Relaxed structures from a DFT study of the aqueous equilibrium C6H10N3O2⁺ ⇌ C6H9N3O2 + H⁺; ligand, in any protonation state: L-histidinate

They can include metastable forms and fragments. Learned potentials proposed many of the starting structures.

A dissolved species (6 C, 10 H, 3 N and 2 O atoms, charge +1, singlet), relaxed in B3LYP-D4 in a continuum of water:
21
pbc="F F F"
N 1.607 2.214 -0.632
C 0.805 1.208 0.128
C 0.61 -0.043 -0.749
C -0.596 -0.854 -0.407
C -1.586 -1.376 -1.199
N -2.434 -2.07 -0.36
C -1.997 -1.979 0.9
N -0.884 -1.25 0.885
C 1.495 0.959 1.498
O 2.443 1.714 1.802
O 1.024 0.03 2.21
H 1.863 3.003 -0.022
H 1.087 2.578 -1.441
H -0.167 1.684 0.329
H 1.515 -0.67 -0.695
H 0.498 0.271 -1.797
H -1.751 -1.314 -2.271
H -2.471 -2.418 1.774
H 2.49 1.812 -0.98
H -3.273 -2.576 -0.647
H -0.277 -0.924 1.673

A dissolved species (6 C, 10 H, 3 N and 2 O atoms, charge +1, singlet), relaxed in B3LYP-D4 in a continuum of water:
21
pbc="F F F"
N -2.142 0.68 0.098
C -0.928 1.268 0.741
C -0.032 0.177 1.336
C 0.622 -0.717 0.336
C 0.43 -2.044 0.051
N 1.307 -2.364 -0.966
C 2.015 -1.287 -1.307
N 1.615 -0.283 -0.529
C -0.245 2.233 -0.268
O 0.975 2.465 -0.083
O -0.984 2.719 -1.157
H -1.903 -0.058 -0.581
H -2.638 1.417 -0.426
H -1.298 1.896 1.565
H -0.628 -0.445 2.02
H 0.735 0.679 1.943
H -0.244 -2.774 0.489
H 2.779 -1.239 -2.08
H 1.94 0.689 -0.573
H -2.785 0.272 0.79
H 1.409 -3.284 -1.397

A dissolved species (6 C, 10 H, 3 N and 2 O atoms, charge +1, singlet), relaxed in B3LYP-D4 in a continuum of water:
21
pbc="F F F"
N 0 -1.255 2.514
C 0.037 -0.216 1.441
C -0.478 -0.832 0.126
C 0.014 -0.152 -1.109
C 0.569 -0.659 -2.255
N 0.807 0.419 -3.085
C 0.423 1.547 -2.48
N -0.061 1.215 -1.286
C -0.735 1.036 1.944
O -0.947 1.95 1.1
O -1.058 1.054 3.151
H 0.19 -0.824 3.429
H -0.927 -1.698 2.583
H 1.094 0.071 1.333
H -1.581 -0.842 0.139
H -0.147 -1.879 0.07
H 0.808 -1.678 -2.545
H 0.5 2.551 -2.891
H 0.693 -1.998 2.347
H 1.216 0.372 -4.019
H -0.417 1.818 -0.507

A dissolved species (6 C, 10 H, 3 N and 2 O atoms, charge +1, singlet), relaxed in B3LYP-D4 in a continuum of water:
21
pbc="F F F"
N -1.637 -0.695 1.408
C -1.441 -0.969 -0.048
C -1.032 0.299 -0.805
C 0.335 0.813 -0.49
C 0.743 1.953 0.153
N 2.123 1.934 0.159
C 2.562 0.83 -0.447
N 1.494 0.143 -0.847
C -0.493 -2.19 -0.208
O -0.426 -2.974 0.768
O 0.098 -2.298 -1.312
H -2.45 -0.089 1.579
H -0.814 -0.241 1.831
H -2.423 -1.29 -0.427
H -1.759 1.096 -0.594
H -1.103 0.075 -1.879
H 0.17 2.766 0.59
H 3.602 0.545 -0.589
H -1.773 -1.587 1.906
H 2.727 2.652 0.562
H 1.496 -0.773 -1.31

A dissolved species with 12 outer waters (6 C, 34 H, 3 N and 14 O atoms, charge +1, singlet), relaxed in B3LYP-D4 in a continuum of water:
57
pbc="F F F"
N -2.478 0.392 -0.148
C -1.827 0.701 1.154
C -1.374 -0.6 1.852
C -0.604 -1.532 0.977
C -1.054 -2.582 0.215
N 0.028 -3.078 -0.474
C 1.108 -2.365 -0.16
N 0.751 -1.424 0.716
C -0.714 1.749 0.962
O -0.092 2.096 1.999
O -0.515 2.204 -0.193
H -1.792 0.058 -0.863
H -2.973 1.217 -0.55
H -2.588 1.173 1.792
H -2.275 -1.127 2.195
H -0.793 -0.331 2.742
H -2.051 -2.999 0.11
H 2.112 -2.519 -0.546
H 1.434 -0.754 1.145
H -3.187 -0.343 -0.029
H -0.011 -3.826 -1.205
O -3.982 2.45 -1.44
H -4.08 3.32 -1.022
H -4.887 2.171 -1.654
O 3.974 -0.896 -0.518
H 3.682 -0.576 0.368
H 4.826 -0.462 -0.676
O -1.289 -2.537 -3.899
H -2.254 -2.565 -3.979
H -1.1 -1.743 -3.335
O 2.411 -0.344 4.462
H 2.128 -1.247 4.672
H 1.596 0.211 4.556
O 1.919 2.804 -1.187
H 1.003 2.709 -0.821
H 1.894 3.579 -1.767
O 2.526 2.784 1.568
H 1.562 2.681 1.761
H 2.539 2.922 0.598
O 1.983 0.19 -2.184
H 2.666 -0.239 -1.62
H 2.002 1.134 -1.912
O -0.218 -4.729 -2.669
H -0.658 -3.996 -3.173
H -0.88 -5.434 -2.607
O -0.722 -0.362 -2.338
H 0.253 -0.252 -2.204
H -1.005 0.492 -2.734
O 2.806 0.066 1.777
H 2.764 1.053 1.705
H 2.751 -0.131 2.744
O -1.481 2.298 -2.813
H -2.438 2.366 -2.633
H -1.101 2.34 -1.909
O 0.244 1.331 4.586
H -0.561 0.935 4.952
H 0.018 1.564 3.652

A dissolved species with 12 outer waters (6 C, 34 H, 3 N and 14 O atoms, charge +1, singlet), relaxed in B3LYP-D4 in a continuum of water:
57
pbc="F F F"
N -2.206 0.619 0.836
C -1.234 1.402 1.64
C -0.336 0.464 2.474
C 0.336 -0.616 1.694
C 0.024 -1.95 1.609
N 0.911 -2.52 0.723
C 1.74 -1.579 0.27
N 1.412 -0.42 0.844
C -0.436 2.394 0.772
O 0.254 3.222 1.411
O -0.528 2.321 -0.485
H -1.768 -0.001 0.122
H -2.846 1.24 0.328
H -1.821 2.007 2.345
H -0.958 -0.017 3.241
H 0.404 1.088 2.995
H -0.756 -2.522 2.103
H 2.553 -1.73 -0.435
H 1.95 0.461 0.672
H -2.801 0.003 1.446
H 0.936 -3.525 0.442
O 1.01 -5.184 -0.073
H 0.181 -5.508 -0.459
H 1.208 -5.808 0.643
O 2.537 4.241 0.452
H 2.42 4.675 -0.406
H 1.624 3.965 0.733
O 3.129 0.763 -2.45
H 2.165 0.568 -2.467
H 3.582 -0.088 -2.245
O 0.352 0.52 -2.353
H 0.082 1.194 -1.683
H 0.012 0.855 -3.197
O 4.552 -1.47 -1.574
H 5.359 -1.678 -2.068
H 4.858 -1.077 -0.72
O -3.989 -1.027 2.223
H -3.696 -1.951 2.235
H -4.646 -0.971 1.482
O 3.175 1.581 0.146
H 3.179 1.404 -0.829
H 3.03 2.553 0.248
O -1.507 -1.168 -1.302
H -0.768 -0.7 -1.762
H -1.213 -2.08 -1.164
O 5.153 -0.192 0.8
H 4.852 -0.702 1.567
H 4.478 0.521 0.685
O -3.958 -0.03 -1.974
H -3.141 -0.55 -1.807
H -3.642 0.904 -1.966
O -5.631 -0.559 0.107
H -5.039 -0.37 -0.67
H -6.25 -1.238 -0.201
O -2.862 2.529 -1.976
H -2.037 2.494 -1.44
H -3.385 3.243 -1.583

A dissolved species with 12 outer waters (6 C, 34 H, 3 N and 14 O atoms, charge +1, singlet), relaxed in B3LYP-D4 in a continuum of water:
57
pbc="F F F"
N -2.051 0.646 1.023
C -0.956 1.506 1.541
C 0.063 0.67 2.346
C 0.805 -0.34 1.531
C 0.423 -1.575 1.068
N 1.463 -2.069 0.314
C 2.454 -1.179 0.304
N 2.078 -0.125 1.032
C -0.303 2.285 0.387
O 0.493 3.209 0.696
O -0.579 1.938 -0.789
H -1.712 0.015 0.286
H -2.828 1.21 0.596
H -1.415 2.231 2.227
H -0.479 0.16 3.155
H 0.773 1.361 2.817
H -0.499 -2.132 1.216
H 3.409 -1.292 -0.202
H 2.694 0.692 1.239
H -2.461 0.06 1.787
H 1.444 -2.977 -0.22
O 2.543 0.615 -2.599
H 2.726 0.95 -3.489
H 2.608 1.409 -2.008
O 2.077 3.73 2.82
H 1.723 3.39 3.656
H 1.381 3.535 2.143
O 2.763 2.797 -0.938
H 3.318 2.531 -0.175
H 1.913 3.039 -0.507
O -2.697 2.472 -2.496
H -1.9 2.418 -1.925
H -2.587 1.704 -3.104
O -2.011 0.284 -4.1
H -2.606 -0.481 -4.103
H -1.261 0.021 -3.512
O 1.165 -4.297 -1.227
H 0.844 -5.083 -0.728
H 0.368 -3.907 -1.662
O -4.131 2.086 -0.202
H -4.926 1.545 -0.324
H -3.746 2.198 -1.109
O 3.768 2.017 1.566
H 4.614 1.857 2.01
H 3.263 2.656 2.134
O -3.091 -0.898 3.151
H -2.497 -1.632 3.377
H -3.949 -1.32 2.986
O -0.93 -2.875 -2.324
H -1.723 -2.918 -1.769
H -0.612 -1.942 -2.244
O -0.029 -0.288 -2.264
H -0.309 0.395 -1.614
H 0.907 -0.041 -2.464
O 0.385 -6.516 0.268
H -0.487 -6.416 0.681
H 0.31 -7.327 -0.261
